Relaxed structures: Pm-3n Nb3Pt(100) on Pnma GeSe(001)

3 cells of Nb3Pt(100) on 2 of GeSe(001), with [011] along [010]; the film is strained by +3.8% and −0.4% in the plane and −0.9% along its normal. The learned potential PET-MAD placed the film on the substrate, for up to three pairs of terminations. DFT then relaxed up to 6 Å on each side of the interface, with the rest of the substrate held and the rest of the film rigid, and the same atoms of each slab alone.

The interface (40 Ge, 45 Nb, 15 Pt and 40 Se atoms), relaxed in r2SCAN+rVV10:
140
Lattice="-7.5709 0 0 -3.7854 -10.9043 0 0 0 48" pbc="T T F"
Ge -8.517 -10.392 6.633
Ge -4.731 -10.392 6.633
Se -4.735 -1.708 7.913
Se -0.949 -1.708 7.913
Se -10.409 -9.37 7.993
Se -6.623 -9.37 7.993
Ge -6.627 -6.803 8.458
Ge -2.842 -6.803 8.458
Ge -6.628 -1.326 9.593
Ge -2.843 -1.326 9.593
Se -8.52 -7.095 10.127
Se -4.734 -7.095 10.127
Se -6.623 -3.816 10.208
Se -2.838 -3.816 10.208
Ge -8.517 -9.614 10.779
Ge -4.731 -9.614 10.779
Ge -8.515 -4.086 11.903
Ge -4.73 -4.086 11.903
Se -10.41 -9.292 12.465
Se -6.625 -9.292 12.465
Se -4.732 -1.612 12.568
Se -0.946 -1.612 12.568
Ge -6.625 -6.796 13.048
Ge -2.839 -6.796 13.048
Ge -6.624 -1.344 14.271
Ge -2.839 -1.344 14.271
Se -8.517 -7.064 14.751
Se -4.732 -7.064 14.751
Se -6.625 -3.84 14.854
Se -2.839 -3.84 14.854
Ge -8.517 -9.56 15.334
Ge -4.732 -9.56 15.334
Ge -8.517 -4.108 16.556
Ge -4.732 -4.108 16.556
Se -10.41 -9.292 17.036
Se -6.625 -9.292 17.036
Se -4.732 -1.612 17.139
Se -0.946 -1.612 17.139
Ge -6.625 -6.796 17.619
Ge -2.839 -6.796 17.619
Ge -6.624 -1.344 18.842
Ge -2.839 -1.344 18.842
Se -8.517 -7.064 19.322
Se -4.732 -7.064 19.322
Se -6.625 -3.84 19.425
Se -2.839 -3.84 19.425
Ge -8.517 -9.56 19.905
Ge -4.732 -9.56 19.905
Ge -8.517 -4.108 21.127
Ge -4.732 -4.108 21.127
Se -10.41 -9.292 21.607
Se -6.625 -9.292 21.607
Se -4.732 -1.612 21.71
Se -0.946 -1.612 21.71
Ge -6.625 -6.796 22.19
Ge -2.839 -6.796 22.19
Ge -6.624 -1.344 23.413
Ge -2.839 -1.344 23.413
Se -8.517 -7.064 23.893
Se -4.732 -7.064 23.893
Se -6.724 -3.781 24.002
Se -2.908 -3.762 24.091
Ge -4.574 -9.583 24.298
Ge -8.56 -9.539 24.3
Ge -4.881 -4.245 25.712
Ge -8.584 -4.329 25.802
Se -6.56 -9.825 25.876
Se -10.348 -9.511 26.093
Se -6.752 -5.89 27.097
Se -3.025 -5.629 27.113
Se -4.87 -2.193 27.146
Ge -6.021 -8.225 27.609
Se -8.379 -2.388 27.555
Ge -3.527 -7.915 27.988
Ge -8.451 -6.975 28.929
Se -5.103 -10.637 29.145
Ge -4.823 -3.479 29.12
Se -9.398 -10.178 29.371
Ge -2.151 -3 29.416
Ge -5.813 -6.286 29.529
Nb -3.086 -5.572 29.729
Nb -6.765 -1.746 29.873
Nb -7.001 -9.031 29.988
Nb -9.619 -8.105 31.289
Nb -3.858 -9.977 31.356
Nb -7.795 -6.209 31.405
Nb -5.839 -4.428 31.389
Nb -2.058 -0.824 31.361
Pt -8.539 -3.601 31.464
Nb -3.883 -2.654 31.489
Pt -4.8 -7.296 31.564
Pt -4.758 -0.006 31.602
Nb -6.741 -8.981 32.601
Nb -3.037 -5.343 32.564
Nb -6.797 -1.764 32.552
Pt -4.878 -10.855 33.895
Nb -9.607 -9.939 33.922
Pt -8.674 -7.224 33.867
Nb -5.812 -6.305 33.929
Nb -2.037 -2.697 33.896
Nb -3.878 -8.117 33.953
Nb -7.694 -4.499 33.974
Pt -4.911 -3.57 33.973
Nb -3.924 -0.862 33.995
Nb -6.77 -9.007 35.217
Nb -2.981 -5.391 35.208
Nb -6.785 -1.738 35.196
Pt -8.646 -10.852 36.473
Nb -3.906 -9.944 36.469
Nb -9.603 -8.12 36.471
Pt -4.86 -7.217 36.473
Nb -7.692 -6.309 36.469
Nb -5.817 -4.485 36.471
Pt -8.646 -3.582 36.473
Nb -3.906 -2.674 36.469
Nb -2.032 -0.85 36.471
Nb -6.759 -9.032 37.804
Nb -2.974 -5.397 37.804
Nb -6.759 -1.762 37.804
Pt -4.864 -10.851 38.972
Nb -9.618 -9.957 38.97
Nb -3.898 -8.116 38.97
Pt -8.649 -7.216 38.972
Nb -5.832 -6.323 38.97
Nb -7.684 -4.481 38.97
Pt -4.864 -3.581 38.972
Nb -2.047 -2.688 38.97
Nb -3.898 -0.846 38.97
Nb -6.757 -9.039 40.441
Nb -2.971 -5.404 40.441
Nb -6.757 -1.769 40.441
Pt -8.659 -10.848 41.357
Nb -3.965 -9.901 41.415
Nb -9.554 -8.147 41.416
Pt -4.873 -7.213 41.357
Nb -7.75 -6.266 41.415
Nb -5.768 -4.513 41.416
Pt -8.659 -3.579 41.357
Nb -3.965 -2.631 41.415
Nb -1.983 -0.878 41.416

The strained slab of Pm-3n Nb3Pt(100) alone (45 Nb and 15 Pt atoms), relaxed in r2SCAN+rVV10:
60
Lattice="-7.5709 0 0 -3.7854 -10.9043 0 0 0 25.6" pbc="T T F"
Nb -6.824 -9.115 7.195
Nb -3.04 -5.475 7.196
Nb -6.827 -1.841 7.196
Pt -8.686 -10.875 8.242
Pt -4.9 -7.24 8.242
Pt -8.684 -3.607 8.241
Nb -3.934 -9.929 8.374
Nb -9.535 -8.084 8.376
Nb -7.72 -6.295 8.374
Nb -5.749 -4.449 8.378
Nb -3.934 -2.659 8.371
Nb -1.964 -0.815 8.376
Nb -6.761 -9.044 9.624
Nb -2.977 -5.41 9.624
Nb -6.762 -1.776 9.624
Nb -9.592 -9.924 10.835
Nb -3.888 -8.108 10.826
Nb -5.807 -6.289 10.835
Nb -7.674 -4.473 10.828
Nb -2.021 -2.654 10.833
Nb -3.889 -0.839 10.825
Pt -4.839 -10.832 10.915
Pt -8.624 -7.197 10.916
Pt -4.839 -3.563 10.916
Nb -6.741 -9.017 12.195
Nb -2.954 -5.381 12.195
Nb -6.74 -1.744 12.195
Pt -8.635 -10.838 13.418
Nb -3.895 -9.93 13.414
Nb -9.592 -8.106 13.416
Pt -4.849 -7.204 13.418
Nb -7.681 -6.295 13.414
Nb -5.806 -4.471 13.416
Pt -8.635 -3.569 13.418
Nb -3.895 -2.66 13.414
Nb -2.021 -0.837 13.416
Nb -6.748 -9.018 14.749
Nb -2.963 -5.383 14.749
Nb -6.748 -1.749 14.749
Pt -4.853 -10.837 15.916
Nb -9.607 -9.944 15.914
Nb -3.887 -8.102 15.915
Pt -8.638 -7.202 15.916
Nb -5.821 -6.309 15.914
Nb -7.673 -4.467 15.915
Pt -4.853 -3.568 15.916
Nb -2.036 -2.674 15.914
Nb -3.887 -0.833 15.915
Nb -6.746 -9.025 17.386
Nb -2.961 -5.391 17.386
Nb -6.746 -1.756 17.386
Pt -8.648 -10.835 18.302
Pt -4.862 -7.2 18.302
Pt -8.648 -3.565 18.302
Nb -3.954 -9.888 18.36
Nb -9.543 -8.134 18.36
Nb -7.739 -6.253 18.36
Nb -5.757 -4.499 18.36
Nb -3.954 -2.618 18.36
Nb -1.972 -0.864 18.36

The interface (40 Ge, 45 Nb, 15 Pt and 40 Se atoms), relaxed in r2SCAN+rVV10:
140
Lattice="-7.5709 0 0 -3.7854 -10.9043 0 0 0 50.4" pbc="T T F"
Ge -8.517 -10.392 7.675
Ge -4.731 -10.392 7.675
Se -10.409 -9.37 9.035
Se -6.623 -9.37 9.035
Se -4.735 -1.708 8.955
Se -0.949 -1.708 8.955
Ge -6.627 -6.803 9.5
Ge -2.842 -6.803 9.5
Ge -6.628 -1.326 10.635
Ge -2.843 -1.326 10.635
Se -8.52 -7.095 11.168
Se -4.734 -7.095 11.168
Se -6.623 -3.816 11.249
Se -2.838 -3.816 11.249
Ge -8.517 -9.614 11.82
Ge -4.731 -9.614 11.82
Ge -8.515 -4.086 12.945
Ge -4.73 -4.086 12.945
Se -10.41 -9.292 13.506
Se -6.625 -9.292 13.506
Se -4.732 -1.612 13.61
Se -0.946 -1.612 13.61
Ge -6.625 -6.796 14.089
Ge -2.839 -6.796 14.089
Ge -6.624 -1.344 15.312
Ge -2.839 -1.344 15.312
Se -8.517 -7.064 15.792
Se -4.732 -7.064 15.792
Se -6.625 -3.84 15.895
Se -2.839 -3.84 15.895
Ge -8.517 -9.56 16.375
Ge -4.732 -9.56 16.375
Ge -8.517 -4.108 17.598
Ge -4.732 -4.108 17.598
Se -10.41 -9.292 18.078
Se -6.625 -9.292 18.078
Se -4.732 -1.612 18.181
Se -0.946 -1.612 18.181
Ge -6.625 -6.796 18.661
Ge -2.839 -6.796 18.661
Ge -6.624 -1.344 19.883
Ge -2.839 -1.344 19.883
Se -8.517 -7.064 20.363
Se -4.732 -7.064 20.363
Se -6.625 -3.84 20.466
Se -2.839 -3.84 20.466
Ge -8.517 -9.56 20.946
Ge -4.732 -9.56 20.946
Ge -8.517 -4.108 22.169
Ge -4.732 -4.108 22.169
Se -10.41 -9.292 22.649
Se -6.625 -9.292 22.649
Se -4.732 -1.612 22.752
Se -0.946 -1.612 22.752
Ge -6.625 -6.796 23.232
Ge -2.839 -6.796 23.232
Ge -6.624 -1.344 24.454
Ge -2.839 -1.344 24.454
Se -8.517 -7.064 24.934
Se -4.732 -7.064 24.934
Se -6.669 -3.864 24.946
Se -2.851 -3.864 24.948
Ge -8.468 -9.511 25.456
Ge -4.724 -9.494 25.534
Ge -8.54 -4.277 26.612
Ge -4.758 -4.176 26.652
Se -10.329 -9.401 27.131
Se -6.65 -9.459 27.21
Se -4.64 -1.767 27.269
Se -1.002 -1.862 27.54
Ge -6.453 -1.776 28.811
Ge -8.371 -6.267 29.244
Ge -6.707 -8.114 29.307
Ge -10.251 -8.179 29.365
Se -6.41 -4.375 29.433
Se -2.998 -4.344 29.434
Se -4.631 -10.255 29.666
Ge -1.744 -2.42 29.977
Ge -4.742 -6.949 30.065
Se -8.481 -10.737 30.272
Nb -8.454 -8.164 31.387
Nb -6.582 -2.631 31.409
Nb -2.624 -6.15 31.453
Nb -4.681 -4.476 31.452
Nb -6.466 -9.829 31.555
Pt -3.737 -8.889 31.689
Pt -7.466 -5.358 31.732
Pt -3.689 -1.751 31.675
Nb -0.824 -0.784 31.698
Nb -9.447 -10.897 32.717
Nb -5.628 -7.181 32.71
Nb -1.835 -3.545 32.732
Pt -7.481 -8.992 34.041
Nb -10.298 -8.09 34.036
Pt -3.7 -5.387 34.028
Nb -4.645 -2.646 34.049
Nb -4.626 -9.898 34.12
Nb -8.415 -6.292 34.054
Nb -6.513 -4.436 34.067
Pt -7.42 -1.763 34.125
Nb -2.737 -0.808 34.089
Nb -9.351 -10.797 35.302
Nb -5.587 -7.166 35.29
Nb -1.811 -3.563 35.286
Nb -6.516 -9.908 36.611
Pt -3.686 -8.997 36.61
Nb -8.424 -8.096 36.609
Nb -2.73 -6.273 36.611
Pt -7.471 -5.362 36.61
Nb -4.638 -4.461 36.609
Nb -6.516 -2.638 36.611
Pt -3.686 -1.727 36.61
Nb -0.853 -0.826 36.609
Nb -9.363 -10.818 37.847
Nb -5.577 -7.183 37.847
Nb -1.792 -3.548 37.847
Pt -7.469 -8.999 39.139
Pt -3.684 -5.364 39.139
Pt -7.469 -1.73 39.139
Nb -4.636 -9.905 39.178
Nb -10.304 -8.091 39.182
Nb -8.422 -6.27 39.178
Nb -6.518 -4.456 39.182
Nb -4.636 -2.635 39.178
Nb -2.733 -0.821 39.182
Nb -9.362 -10.817 40.408
Nb -5.577 -7.183 40.408
Nb -1.792 -3.548 40.408
Nb -6.542 -9.91 41.62
Nb -8.4 -8.095 41.62
Nb -2.756 -6.275 41.62
Nb -4.614 -4.46 41.62
Nb -6.542 -2.641 41.62
Nb -0.829 -0.825 41.62
Pt -3.683 -9.006 41.727
Pt -7.468 -5.371 41.727
Pt -3.683 -1.737 41.727
Nb -9.356 -10.834 42.81
Nb -5.571 -7.199 42.81
Nb -1.786 -3.564 42.81

The strained slab of Pm-3n Nb3Pt(100) alone (45 Nb and 15 Pt atoms), relaxed in r2SCAN+rVV10:
60
Lattice="-7.5709 0 0 -3.7854 -10.9043 0 0 0 25.6" pbc="T T F"
Nb -6.557 -9.948 7.192
Nb -8.437 -8.121 7.184
Nb -2.778 -6.313 7.186
Nb -4.662 -4.493 7.192
Nb -6.562 -2.671 7.186
Nb -0.868 -0.863 7.19
Pt -3.719 -9.032 7.309
Pt -7.496 -5.403 7.308
Pt -3.721 -1.767 7.314
Nb -9.396 -10.848 8.195
Nb -5.609 -7.219 8.199
Nb -1.821 -3.586 8.193
Pt -7.504 -9.035 9.629
Pt -3.715 -5.404 9.629
Pt -7.5 -1.767 9.628
Nb -4.686 -9.948 9.675
Nb -10.313 -8.126 9.675
Nb -8.476 -6.31 9.675
Nb -6.533 -4.486 9.674
Nb -4.687 -2.679 9.677
Nb -2.744 -0.852 9.675
Nb -9.394 -10.853 10.851
Nb -5.61 -7.219 10.853
Nb -1.826 -3.584 10.851
Nb -6.547 -9.943 12.177
Pt -3.717 -9.031 12.176
Nb -8.455 -8.13 12.175
Nb -2.761 -6.308 12.177
Pt -7.502 -5.397 12.176
Nb -4.669 -4.496 12.175
Nb -6.547 -2.673 12.177
Pt -3.717 -1.762 12.176
Nb -0.884 -0.861 12.175
Nb -9.394 -10.852 13.413
Nb -5.608 -7.218 13.413
Nb -1.823 -3.583 13.413
Nb -4.668 -9.939 14.745
Pt -7.5 -9.034 14.705
Nb -10.335 -8.125 14.749
Nb -8.453 -6.304 14.745
Pt -3.715 -5.399 14.705
Nb -6.549 -4.49 14.749
Nb -4.668 -2.67 14.745
Pt -7.5 -1.764 14.705
Nb -2.764 -0.856 14.749
Nb -9.393 -10.852 15.974
Nb -5.608 -7.217 15.974
Nb -1.823 -3.583 15.974
Nb -6.573 -9.945 17.186
Nb -8.431 -8.129 17.187
Nb -2.787 -6.31 17.186
Nb -4.645 -4.494 17.187
Nb -6.573 -2.675 17.186
Nb -0.86 -0.86 17.187
Pt -3.714 -9.041 17.294
Pt -7.499 -5.406 17.294
Pt -3.714 -1.771 17.294
Nb -9.387 -10.868 18.376
Nb -5.602 -7.234 18.376
Nb -1.817 -3.599 18.376
